Relaxed structures from a DFT study of gaseous ZrCpMe2; name: (cyclopentadienyl)dimethylzirconium

They can include metastable forms and fragments. An ion may have rearranged or come apart. Learned potentials proposed many of the starting structures.

The neutral form of ZrCpMe2 (7 C, 11 H and 1 Zr atoms, doublet), relaxed in ωB97X-D3(BJ):
19
pbc="F F F"
Zr 0.59 0.229 -0.122
C -1.516 -0.889 -0.834
C -1.719 0.482 -1.122
C -1.736 1.192 0.107
C -1.544 0.26 1.156
C -1.385 -1.031 0.577
H -1.445 -1.693 -1.567
H -1.839 0.92 -2.113
H -1.872 2.268 0.22
H -1.498 0.494 2.22
H -1.25 -1.967 1.119
C 1.71 0.931 1.695
H 2.794 0.742 1.558
H 1.588 2.028 1.809
H 1.418 0.476 2.658
C 1.753 -0.968 -1.627
H 1.644 -0.511 -2.632
H 2.832 -0.932 -1.374
H 1.477 -2.031 -1.729

The cation of ZrCpMe2 (7 C, 11 H and 1 Zr atoms, charge +1, singlet), relaxed in ωB97X-D3(BJ):
19
pbc="F F F"
Zr -0.412 -0.483 0.647
C 1.383 -1.166 -0.884
C 1.241 0.24 -0.976
C -0.043 0.517 -1.534
C -0.686 -0.721 -1.779
C 0.189 -1.762 -1.368
H 2.253 -1.694 -0.49
H 1.989 0.978 -0.688
H -0.449 1.504 -1.754
H -1.687 -0.848 -2.195
H -0.012 -2.834 -1.437
C -1.944 1.037 0.737
H -1.528 2.056 0.814
H -2.759 1.051 -0.003
H -2.38 0.797 1.737
C 1.065 0.225 2.053
H 1.158 1.326 2.023
H 0.546 -0.02 3.011
H 2.077 -0.206 2.086

The anion of ZrCpMe2 (7 C, 11 H and 1 Zr atoms, charge -1, singlet), relaxed in ωB97X-D3(BJ):
19
pbc="F F F"
Zr 0.6 -0.062 -0.106
C -1.516 -0.741 -0.914
C -1.552 0.7 -0.968
C -1.636 1.149 0.384
C -1.605 0.04 1.243
C -1.498 -1.154 0.468
H -1.468 -1.408 -1.777
H -1.665 1.321 -1.855
H -1.63 2.193 0.702
H -1.573 0.088 2.333
H -1.573 -2.171 0.85
C 1.625 1.208 1.533
H 2.732 1.202 1.49
H 1.296 2.264 1.451
H 1.33 0.84 2.537
C 1.893 -1.206 -1.628
H 1.61 -0.859 -2.645
H 2.993 -1.12 -1.545
H 1.638 -2.285 -1.555
